Relaxed point defects in Fe5GeB2 (I4/mcm)

Each is one defect in a periodic cell, named by the atoms that it adds and removes. Nearby atoms may have rearranged, and its site needn't be the most stable one. Unless it was free, the lattice is the bulk crystal's, which may come from another functional.

One interstitial F atom (B20FFe50Ge10, net moment 117.3 μB), relaxed in r2SCAN with the lattice free:
81
Lattice="8.4199 -2.8066 -5.2844 2.8066 8.4199 -5.2844 2.8066 8.4199 5.2845" pbc="T T T"
Fe 9.331 0.892 -6.685
Fe 7.502 4.668 -6.69
Fe 9.357 6.533 -6.699
Fe 6.572 7.481 -6.725
Fe 10.284 9.342 -6.725
Fe 10.165 3.866 -6.575
B 4.998 7.792 -5.375
B 11.858 9.031 -5.375
B 9.08 -0.682 -5.284
B 7.758 0.644 -5.277
Fe 8.425 2.786 -5.269
B 6.295 3.451 -5.306
Fe 5.624 5.598 -5.32
B 7.754 6.279 -5.284
B 10.561 7.738 -5.306
Fe 8.428 8.412 -5.295
B 6.295 9.086 -5.306
B 9.102 10.545 -5.284
Fe 11.231 11.226 -5.32
B 9.047 4.981 -5.214
Fe 3.882 6.675 -4.015
Fe 7.481 -0.955 -3.872
Fe 9.357 0.918 -3.861
Fe 6.554 1.856 -3.888
Fe 4.721 3.702 -3.905
Fe 7.473 4.672 -3.86
Fe 9.358 6.556 -3.864
Fe 6.549 7.483 -3.891
Fe 4.684 9.338 -3.899
Fe 10.306 9.341 -3.891
Fe 7.497 10.267 -3.864
Fe 9.383 12.152 -3.86
Fe 12.135 13.122 -3.905
Fe 10.303 3.73 -3.842
Ge 5.621 -0.008 -2.653
Ge 2.818 2.808 -2.656
Ge 8.407 2.797 -2.651
F 2.815 5.605 -2.653
Ge 2.812 8.402 -2.656
Ge 8.428 8.412 -2.653
Ge 5.623 11.197 -2.654
Ge 8.449 14.026 -2.651
Ge 5.611 5.608 -2.649
Ge 11.245 11.215 -2.649
Fe 4.689 13.094 -1.464
Fe 6.553 14.956 -1.464
Fe 1.881 0.947 -1.445
Fe 4.692 1.87 -1.414
Fe 6.547 3.736 -1.406
Fe 9.354 4.676 -1.445
Fe 7.481 6.552 -1.434
Fe 4.718 7.512 -1.4
Fe 10.292 7.479 -1.417
Fe 6.564 9.344 -1.417
Fe 3.748 10.264 -1.445
Fe 9.374 10.272 -1.434
Fe 7.501 12.147 -1.445
Fe 3.884 4.538 -1.29
Fe 2.807 2.795 0.015
B 2.154 4.944 0.017
B 7.754 4.953 -0.021
Fe 5.624 5.618 0.015
Fe 11.222 5.608 -0.036
B 3.475 6.266 0.017
B 9.08 6.275 -0.029
B 6.291 7.759 0.008
Fe 2.822 8.415 0.015
Fe 8.428 8.412 -0.01
B 4.969 9.086 0.001
B 7.776 10.549 -0.029
Fe 5.634 11.216 -0.036
B 6.283 13.365 -0.038
B 4.96 14.685 -0.038
B 5.002 3.422 0.07
Fe 4.554 12.955 1.269
Fe 3.746 4.673 1.443
Fe 7.495 6.548 1.396
Fe 4.692 7.485 1.424
Fe 6.568 9.358 1.413
Fe 3.752 10.292 1.385
Ge 2.813 8.433 2.63
